Relaxed structures: Pnma CuSbS2(001) on F-43m InP(100)

3 cells of CuSbS2(001) on 4 of InP(100), with [100] along [001]; the film is strained by +4.1% and −2.6% in the plane and −1.3% along its normal. The learned potential PET-MAD placed the film on the substrate, for up to three pairs of terminations. DFT then relaxed up to 6 Å on each side of the interface, with the rest of the substrate held and the rest of the film rigid, and the same atoms of each slab alone.

The interface (24 Cu, 32 In, 32 P, 48 S and 24 Sb atoms), relaxed in r2SCAN+rVV10:
160
Lattice="4.162 4.162 0 -8.3241 8.3241 0 0 0 64" pbc="T T F"
In -0.001 0.005 6.904
In -4.163 4.167 6.904
P 0.001 2.387 7.111
P 0.001 5.946 7.109
P -4.161 6.549 7.111
P -4.161 10.108 7.109
In -2.08 6.242 8.664
In 2.078 6.243 8.665
In -6.242 10.404 8.664
In -2.084 10.405 8.665
P -2.088 4.161 10.152
P 2.088 4.16 10.153
P -6.25 8.323 10.152
P -2.074 8.322 10.153
In 0 0 11.616
In -4.162 4.162 11.616
In 0 4.162 11.616
In -4.162 8.324 11.616
P 0 2.081 13.087
P -4.162 6.243 13.087
P 0 6.243 13.087
P -4.162 10.405 13.087
In -2.081 2.081 14.559
In 2.081 2.081 14.559
In -6.243 6.243 14.559
In -2.081 6.243 14.559
P -2.081 4.162 16.03
P 2.081 4.162 16.03
P -6.243 8.324 16.03
P -2.081 8.324 16.03
In 0 0 17.502
In -4.162 4.162 17.502
In 0 4.162 17.502
In -4.162 8.324 17.502
P 0 2.081 18.973
P -4.162 6.243 18.973
P 0 6.243 18.973
P -4.162 10.405 18.973
In -2.081 2.081 20.445
In 2.081 2.081 20.445
In -6.243 6.243 20.445
In -2.081 6.243 20.445
P -2.081 4.162 21.916
P 2.081 4.162 21.916
P -6.243 8.324 21.916
P -2.081 8.324 21.916
In 0 0 23.388
In -4.162 4.162 23.388
In 0 4.162 23.388
In -4.162 8.324 23.388
P -0.001 6.233 24.804
P -0.019 2.074 24.873
P -4.165 6.266 24.863
P -4.179 10.383 24.89
In 2.027 6.143 26.322
In -2.042 6.211 26.278
In -6.239 6.263 26.349
In 2.049 2.145 26.382
P -2.376 4.14 27.714
P -1.807 8.288 27.8
P 2.174 4.158 27.897
P -6.433 8.319 27.862
In -0.154 4.173 28.816
In -4.128 8.159 28.774
Cu -4.136 4.315 29.171
Cu -6.801 7.822 29.985
S 0.375 6.305 30.277
S -3.608 6.265 30.532
S -3.237 9.858 30.541
S 2.726 3.759 30.895
Sb -1.624 7.644 31.142
S -0.75 3.278 31.339
Cu 0.043 1.23 31.381
S -6.32 8.666 32.031
Sb 0.93 4.801 32.272
Sb -4.647 10.405 32.501
Sb -5.661 6.712 34.142
Sb -0.103 1.125 34.218
Sb -2.901 3.923 34.249
S 1.559 2.807 34.719
S -1.212 5.571 34.668
S -3.967 8.314 34.713
Cu 0.65 4.637 35.696
Cu -2.125 7.411 35.696
Cu -4.899 10.186 35.696
S -1.926 2.091 35.78
S -4.701 4.865 35.78
S -7.476 7.64 35.78
S 0.156 4.17 37.88
S -2.618 6.944 37.88
S -5.393 9.719 37.88
Cu -1.434 2.557 37.964
Cu -4.208 5.331 37.964
Cu -6.983 8.106 37.964
S -0.529 0.688 38.991
S -3.304 3.463 38.991
S -6.079 6.238 38.991
Sb 1.915 3.191 39.485
Sb -0.859 5.966 39.485
Sb -3.634 8.74 39.485
Sb -1.257 2.634 41.287
Sb -4.032 5.409 41.287
Sb -6.807 8.184 41.287
S 1.184 5.142 41.784
S -1.591 7.917 41.784
S -4.366 10.692 41.784
Cu 2.085 3.273 42.81
Cu -0.69 6.048 42.81
Cu -3.465 8.822 42.81
S 0.499 1.658 42.891
S -2.276 4.433 42.891
S -5.05 7.207 42.891
S 2.578 3.744 44.993
S -0.197 6.519 44.993
S -2.972 9.293 44.993
Cu 0.006 1.191 45.076
Cu -2.768 3.966 45.076
Cu -5.543 6.74 45.076
S -0.895 3.062 46.103
S -3.67 5.836 46.103
S -6.444 8.611 46.103
Sb 0.817 4.726 46.596
Sb -1.958 7.501 46.596
Sb -4.732 10.275 46.596
Sb -0.167 1.115 48.399
Sb -2.942 3.89 48.399
Sb -5.716 6.664 48.399
S 1.555 2.769 48.892
S -1.22 5.544 48.892
S -3.994 8.319 48.892
Cu 0.65 4.637 49.918
Cu -2.125 7.411 49.918
Cu -4.899 10.186 49.918
S -1.926 2.091 50.002
S -4.701 4.865 50.002
S -7.476 7.64 50.002
S 0.156 4.17 52.102
S -2.618 6.944 52.102
S -5.393 9.719 52.102
Cu -1.434 2.557 52.186
Cu -4.208 5.331 52.186
Cu -6.983 8.106 52.186
S -0.507 0.714 53.184
S -3.282 3.489 53.184
S -6.056 6.263 53.184
Sb 1.967 3.208 53.656
Sb -0.808 5.982 53.656
Sb -3.583 8.757 53.656
Sb -1.219 2.775 55.632
Sb -3.994 5.549 55.632
Sb -6.769 8.324 55.632
S 1.273 5.267 56.2
S -1.502 8.042 56.2
S -4.276 10.817 56.2
Cu 2.001 3.22 56.533
Cu -0.774 5.995 56.533
Cu -3.549 8.769 56.533
S 0.507 1.73 57.223
S -2.267 4.504 57.223
S -5.042 7.279 57.223

The strained slab of Pnma CuSbS2(001) alone (24 Cu, 48 S and 24 Sb atoms), relaxed in r2SCAN+rVV10:
96
Lattice="4.162 4.162 0 -8.3241 8.3241 0 0 0 40.32" pbc="T T F"
S 2.484 3.746 6.86
S -0.291 6.521 6.86
S -3.065 9.296 6.86
Cu -0.181 1.079 7.554
Cu -2.956 3.854 7.554
Cu -5.73 6.629 7.554
S -0.915 3.121 7.895
S -3.689 5.896 7.895
S -6.464 8.671 7.895
Sb 0.758 4.795 8.449
Sb -2.016 7.57 8.449
Sb -4.791 10.345 8.449
Sb -0.187 1.094 10.429
Sb -2.961 3.869 10.429
Sb -5.736 6.643 10.429
S 1.507 2.765 10.88
S -1.268 5.539 10.88
S -4.042 8.314 10.88
Cu 0.578 4.603 11.915
Cu -2.197 7.378 11.915
Cu -4.971 10.153 11.915
S -1.998 2.057 11.999
S -4.773 4.832 11.999
S -7.547 7.607 11.999
S 0.085 4.136 14.099
S -2.69 6.911 14.099
S -5.465 9.686 14.099
Cu -1.505 2.523 14.183
Cu -4.28 5.298 14.183
Cu -7.055 8.073 14.183
S -0.601 0.655 15.21
S -3.376 3.43 15.21
S -6.151 6.204 15.21
Sb 1.843 3.158 15.704
Sb -0.931 5.932 15.704
Sb -3.706 8.707 15.704
Sb -1.329 2.601 17.506
Sb -4.104 5.376 17.506
Sb -6.879 8.15 17.506
S 1.112 5.109 18.004
S -1.663 7.884 18.004
S -4.438 10.658 18.004
Cu 2.013 3.24 19.029
Cu -0.762 6.014 19.029
Cu -3.536 8.789 19.029
S 0.427 1.625 19.11
S -2.347 4.399 19.11
S -5.122 7.174 19.11
S 2.506 3.711 21.212
S -0.269 6.485 21.212
S -3.044 9.26 21.212
Cu -0.066 1.158 21.296
Cu -2.84 3.932 21.296
Cu -5.615 6.707 21.296
S -0.967 3.028 22.323
S -3.742 5.803 22.323
S -6.516 8.578 22.323
Sb 0.745 4.693 22.815
Sb -2.029 7.467 22.815
Sb -4.804 10.242 22.815
Sb -0.239 1.081 24.618
Sb -3.014 3.856 24.618
Sb -5.788 6.631 24.618
S 1.483 2.736 25.111
S -1.291 5.511 25.111
S -4.066 8.285 25.111
Cu 0.578 4.603 26.137
Cu -2.197 7.378 26.137
Cu -4.971 10.153 26.137
S -1.998 2.057 26.222
S -4.773 4.832 26.222
S -7.547 7.607 26.222
S 0.085 4.136 28.321
S -2.69 6.911 28.321
S -5.465 9.686 28.321
Cu -1.505 2.523 28.405
Cu -4.28 5.298 28.405
Cu -7.055 8.073 28.405
S -0.579 0.681 29.403
S -3.354 3.455 29.403
S -6.128 6.23 29.403
Sb 1.895 3.174 29.875
Sb -0.88 5.949 29.875
Sb -3.654 8.724 29.875
Sb -1.291 2.741 31.852
Sb -4.066 5.516 31.852
Sb -6.84 8.291 31.852
S 1.201 5.234 32.42
S -1.573 8.009 32.42
S -4.348 10.783 32.42
Cu 1.929 3.187 32.753
Cu -0.846 5.961 32.753
Cu -3.621 8.736 32.753
S 0.436 1.696 33.442
S -2.339 4.471 33.442
S -5.114 7.246 33.442

The interface (24 Cu, 32 In, 32 P, 48 S and 24 Sb atoms), relaxed in r2SCAN+rVV10:
160
Lattice="4.162 4.162 0 -8.3241 8.3241 0 0 0 64" pbc="T T F"
In -0.001 0.005 6.967
In -4.163 4.167 6.967
P 0.001 2.387 7.174
P 0.001 5.946 7.172
P -4.161 6.549 7.174
P -4.161 10.108 7.172
In -2.08 6.242 8.727
In 2.078 6.243 8.728
In -6.242 10.404 8.727
In -2.084 10.405 8.728
P -2.088 4.161 10.215
P 2.088 4.16 10.216
P -6.25 8.323 10.215
P -2.074 8.322 10.216
In 0 0 11.679
In -4.162 4.162 11.679
In 0 4.162 11.679
In -4.162 8.324 11.679
P 0 2.081 13.15
P -4.162 6.243 13.15
P 0 6.243 13.15
P -4.162 10.405 13.15
In -2.081 2.081 14.622
In 2.081 2.081 14.622
In -6.243 6.243 14.622
In -2.081 6.243 14.622
P -2.081 4.162 16.093
P 2.081 4.162 16.093
P -6.243 8.324 16.093
P -2.081 8.324 16.093
In 0 0 17.565
In -4.162 4.162 17.565
In 0 4.162 17.565
In -4.162 8.324 17.565
P 0 2.081 19.037
P -4.162 6.243 19.037
P 0 6.243 19.037
P -4.162 10.405 19.037
In -2.081 2.081 20.508
In 2.081 2.081 20.508
In -6.243 6.243 20.508
In -2.081 6.243 20.508
P -2.081 4.162 21.98
P 2.081 4.162 21.98
P -6.243 8.324 21.98
P -2.081 8.324 21.98
In 0 0 23.451
In -4.162 4.162 23.451
In 0 4.162 23.451
In -4.162 8.324 23.451
P -0.029 2.09 24.885
P -4.13 10.393 24.881
P -0.043 6.233 24.963
P -4.123 6.25 24.958
In -6.236 10.409 26.285
In 2.072 6.18 26.389
In -6.233 6.323 26.374
In -2.089 6.173 26.529
P -6.627 8.39 27.816
P 2.37 4.092 27.865
P -2.317 4.028 28.005
P -2.008 8.419 27.971
In 0.048 3.949 28.681
In -4.365 8.521 28.727
Sb -0.446 8.292 30.278
Sb 2.528 5.598 30.661
Sb -3.049 11.146 30.711
S -1.998 6.53 30.919
S -4.737 9.384 31.147
S 0.76 3.922 31.183
Cu 1.675 2.002 32.017
Cu -3.776 7.466 31.992
S -2.66 3.117 32.14
Cu -1.159 4.793 32.093
S -5.463 5.962 32.144
S 0.099 0.395 32.234
S 2.189 2.407 34.235
S -3.357 7.95 34.232
S -0.593 5.197 34.272
Cu 1.011 6.8 34.301
Cu -1.77 9.577 34.303
Cu 3.773 4.019 34.388
S -1.29 1.732 35.361
S -4.064 4.507 35.361
S -6.839 7.282 35.361
Sb 0.423 3.397 35.854
Sb -2.352 6.171 35.854
Sb -5.127 8.946 35.854
Sb 3.6 3.948 37.657
Sb 0.826 6.722 37.657
Sb -1.949 9.497 37.657
S 1.161 1.44 38.15
S -1.614 4.215 38.15
S -4.389 6.989 38.15
Cu 0.255 3.307 39.176
Cu -2.519 6.082 39.176
Cu -5.294 8.857 39.176
S 1.841 4.924 39.26
S -0.933 7.698 39.26
S -3.708 10.473 39.26
S -0.238 2.84 41.36
Cu 2.334 5.389 41.444
S -3.013 5.615 41.36
Cu -0.441 8.164 41.444
S -5.787 8.39 41.36
Cu -3.215 10.939 41.444
S 3.238 3.521 42.471
S 0.463 6.296 42.471
S -2.311 9.07 42.471
Sb 1.521 1.862 42.965
Sb -1.254 4.636 42.965
Sb -4.028 7.411 42.965
Sb 2.51 5.467 44.767
Sb -0.265 8.242 44.767
Sb -3.039 11.017 44.767
S 0.789 3.813 45.265
S -1.985 6.588 45.265
S -4.76 9.362 45.265
Cu 1.69 1.944 46.29
Cu -1.084 4.718 46.29
Cu -3.859 7.493 46.29
S 0.105 0.329 46.371
S -2.67 3.103 46.371
S -5.445 5.878 46.371
S 2.183 2.415 48.473
S -0.592 5.189 48.473
S -3.366 7.964 48.473
Cu 3.774 4.024 48.557
Cu 0.999 6.798 48.557
Cu -1.776 9.573 48.557
S -1.29 1.732 49.584
S -4.064 4.507 49.584
S -6.839 7.282 49.584
Sb 0.423 3.397 50.076
Sb -2.352 6.171 50.076
Sb -5.127 8.946 50.076
Sb 3.6 3.948 51.879
Sb 0.826 6.722 51.879
Sb -1.949 9.497 51.879
S 1.161 1.44 52.373
S -1.614 4.215 52.373
S -4.389 6.989 52.373
Cu 0.255 3.306 53.364
Cu -2.52 6.081 53.364
Cu -5.295 8.856 53.364
S 1.838 4.932 53.465
S -0.937 7.707 53.465
S -3.712 10.482 53.465
S -0.246 2.815 55.538
S -3.021 5.59 55.538
S -5.796 8.364 55.538
Cu 2.317 5.388 55.659
Cu -0.458 8.163 55.659
Cu -3.233 10.937 55.659
S 3.254 3.553 56.649
S 0.479 6.327 56.649
S -2.295 9.102 56.649
Sb 1.619 1.904 57.061
Sb -1.155 4.678 57.061
Sb -3.93 7.453 57.061

The strained slab of Pnma CuSbS2(001) alone (24 Cu, 48 S and 24 Sb atoms), relaxed in r2SCAN+rVV10:
96
Lattice="4.162 4.162 0 -8.3241 8.3241 0 0 0 40.32" pbc="T T F"
Sb 2.414 5.428 6.947
Sb -0.361 8.202 6.949
Sb -3.136 10.977 6.948
S 0.778 3.789 7.392
S -1.997 6.564 7.392
S -4.772 9.338 7.393
Cu 1.721 1.96 8.362
Cu -1.052 4.735 8.362
Cu -3.827 7.51 8.362
S 0.125 0.366 8.454
S -2.648 3.141 8.455
S -5.423 5.916 8.455
S 2.189 2.402 10.548
S -0.586 5.177 10.548
S -3.361 7.952 10.548
Cu 3.782 4.019 10.62
Cu 1.007 6.794 10.62
Cu -1.768 9.568 10.62
S -1.286 1.726 11.656
S -4.061 4.5 11.656
S -6.836 7.275 11.656
Sb 0.426 3.39 12.149
Sb -2.349 6.165 12.149
Sb -5.123 8.939 12.149
Sb 3.604 3.941 13.952
Sb 0.829 6.716 13.952
Sb -1.946 9.49 13.952
S 1.164 1.433 14.445
S -1.611 4.208 14.445
S -4.385 6.982 14.445
Cu 0.259 3.301 15.471
Cu -2.516 6.075 15.471
Cu -5.291 8.85 15.471
S 1.845 4.917 15.555
S -0.93 7.691 15.555
S -3.705 10.466 15.555
S -0.235 2.834 17.655
Cu 2.337 5.383 17.739
S -3.009 5.608 17.655
Cu -0.437 8.157 17.739
S -5.784 8.383 17.655
Cu -3.212 10.932 17.739
S 3.241 3.514 18.766
S 0.467 6.289 18.766
S -2.308 9.064 18.766
Sb 1.524 1.855 19.26
Sb -1.25 4.63 19.26
Sb -4.025 7.404 19.26
Sb 2.514 5.46 21.062
Sb -0.261 8.235 21.062
Sb -3.036 11.01 21.062
S 0.793 3.806 21.56
S -1.982 6.581 21.56
S -4.757 9.356 21.56
Cu 1.694 1.937 22.585
Cu -1.081 4.712 22.585
Cu -3.856 7.486 22.585
S 0.108 0.322 22.666
S -2.667 3.097 22.666
S -5.441 5.871 22.666
S 2.186 2.408 24.768
S -0.588 5.183 24.768
S -3.363 7.957 24.768
Cu 3.777 4.017 24.852
Cu 1.002 6.792 24.852
Cu -1.772 9.566 24.852
S -1.286 1.726 25.879
S -4.061 4.5 25.879
S -6.836 7.275 25.879
Sb 0.426 3.39 26.371
Sb -2.349 6.165 26.371
Sb -5.123 8.939 26.371
Sb 3.604 3.941 28.174
Sb 0.829 6.716 28.174
Sb -1.946 9.49 28.174
S 1.164 1.433 28.668
S -1.611 4.208 28.668
S -4.385 6.982 28.668
Cu 0.258 3.299 29.659
Cu -2.517 6.074 29.659
Cu -5.292 8.849 29.659
S 1.841 4.925 29.76
S -0.933 7.7 29.76
S -3.708 10.475 29.76
S -0.243 2.808 31.833
S -3.018 5.583 31.833
S -5.792 8.358 31.833
Cu 2.32 5.381 31.954
Cu -0.455 8.156 31.954
Cu -3.229 10.93 31.954
S 3.257 3.546 32.944
S 0.483 6.32 32.944
S -2.292 9.095 32.944
Sb 1.622 1.897 33.356
Sb -1.152 4.672 33.356
Sb -3.927 7.446 33.356

The interface (24 Cu, 32 In, 32 P, 48 S and 24 Sb atoms), relaxed in r2SCAN+rVV10:
160
Lattice="4.162 4.162 0 -8.3241 8.3241 0 0 0 64.8" pbc="T T F"
P 0.004 6.188 6.58
P -4.158 10.35 6.58
In -1.606 6.25 8.402
In 1.603 6.253 8.413
In -5.768 10.412 8.402
In -2.56 10.415 8.413
P -2.086 4.17 9.814
P 2.081 4.167 9.811
P -6.248 8.332 9.814
P -2.081 8.329 9.811
In -0.003 0.025 11.309
In -0.002 4.137 11.305
In -4.165 4.187 11.309
In -4.164 8.3 11.305
P 0 2.081 12.774
P -4.162 6.243 12.774
P 0 6.243 12.774
P -4.162 10.405 12.774
In -2.081 2.081 14.245
In 2.081 2.081 14.245
In -6.243 6.243 14.245
In -2.081 6.243 14.245
P -2.081 4.162 15.717
P 2.081 4.162 15.717
P -6.243 8.324 15.717
P -2.081 8.324 15.717
In 0 0 17.188
In -4.162 4.162 17.188
In 0 4.162 17.188
In -4.162 8.324 17.188
P 0 2.081 18.66
P -4.162 6.243 18.66
P 0 6.243 18.66
P -4.162 10.405 18.66
In -2.081 2.081 20.131
In 2.081 2.081 20.131
In -6.243 6.243 20.131
In -2.081 6.243 20.131
P -2.081 4.162 21.602
P 2.081 4.162 21.602
P -6.243 8.324 21.602
P -2.081 8.324 21.602
In 0 0 23.074
In -4.162 4.162 23.074
In 0 4.162 23.074
In -4.162 8.324 23.074
P 0 2.081 24.546
P -4.162 6.243 24.546
P 0 6.243 24.546
P -4.162 10.405 24.546
In -2.054 2.133 26.035
In 2.092 2.146 26.03
In -2.103 6.225 26
In -2.095 10.313 26.004
P -6.204 8.285 27.381
P -2.133 4.202 27.528
P -1.976 8.257 27.514
P 2.135 4.229 27.562
In -4.116 7.91 28.773
In 0.155 0.446 28.858
In -0.034 4.793 28.896
In 0.055 7.771 29.151
P -4.713 5.932 30.2
P -0.191 2.547 30.284
S -4.536 9.811 30.365
Cu -2.554 10.637 30.939
Cu 3.036 5.004 31.484
S 1.318 3.291 31.643
S -1.608 5.243 31.845
Cu -0.018 6.808 32.007
S -7.495 8.104 32.283
Sb -3.721 6.43 32.437
Sb -5.689 9.664 32.591
S 1.893 6.2 33.135
S -0.889 8.635 33.083
Sb -0.794 3.869 33.847
Sb -0.13 6.998 35.161
Sb 2.733 4.222 35.303
Sb -2.753 9.808 35.282
S 0.3 1.698 35.747
S -5.238 7.287 35.734
S -2.534 4.473 35.776
Cu -0.622 3.567 36.754
S 0.964 5.183 36.838
Cu -3.396 6.342 36.754
S -1.81 7.958 36.838
Cu -6.171 9.116 36.754
S -4.585 10.732 36.838
S -1.115 3.1 38.938
S -3.89 5.875 38.938
S -6.664 8.649 38.938
Cu 1.457 5.649 39.022
Cu -1.318 8.424 39.022
Cu -4.092 11.198 39.022
S 2.361 3.781 40.049
S -0.414 6.555 40.049
S -3.188 9.33 40.049
Sb 0.644 2.121 40.543
Sb -2.131 4.896 40.543
Sb -4.905 7.671 40.543
Sb 1.633 5.727 42.345
Sb -1.142 8.502 42.345
Sb -3.916 11.276 42.345
S -0.088 4.073 42.843
S -2.862 6.847 42.843
S -5.637 9.622 42.843
Cu 0.813 2.203 43.868
S 3.39 4.75 43.949
Cu -1.961 4.978 43.868
S 0.615 7.525 43.949
Cu -4.736 7.753 43.868
S -2.16 10.3 43.949
S 1.306 2.674 46.051
Cu 2.897 4.283 46.135
S -1.469 5.449 46.051
Cu 0.122 7.058 46.135
S -4.243 8.224 46.051
Cu -2.653 9.833 46.135
S 1.995 6.154 47.161
S -0.779 8.929 47.161
S -3.554 11.703 47.161
Sb -0.454 3.656 47.654
Sb -3.229 6.431 47.654
Sb -6.004 9.206 47.654
Sb 2.723 4.207 49.457
Sb -0.051 6.982 49.457
Sb -2.826 9.757 49.457
S 0.284 1.7 49.95
S -2.491 4.474 49.95
S -5.266 7.249 49.95
Cu -0.622 3.567 50.976
Cu -3.396 6.342 50.976
Cu -6.171 9.116 50.976
S 0.964 5.183 51.06
S -1.81 7.958 51.06
S -4.585 10.732 51.06
S -1.115 3.1 53.16
Cu 1.457 5.649 53.244
S -3.89 5.875 53.16
Cu -1.318 8.424 53.244
S -6.664 8.649 53.16
Cu -4.092 11.198 53.244
S 2.384 3.806 54.242
S -0.391 6.581 54.242
S -3.166 9.356 54.242
Sb 0.695 2.138 54.714
Sb -2.079 4.913 54.714
Sb -4.854 7.687 54.714
Sb 1.671 5.867 56.691
Sb -1.103 8.642 56.691
Sb -3.878 11.416 56.691
S 0.002 4.198 57.259
S -2.773 6.972 57.259
S -5.548 9.747 57.259
Cu 0.729 2.15 57.592
Cu -2.045 4.925 57.592
Cu -4.82 7.7 57.592
S 3.398 4.822 58.281
S 0.623 7.597 58.281
S -2.151 10.371 58.281
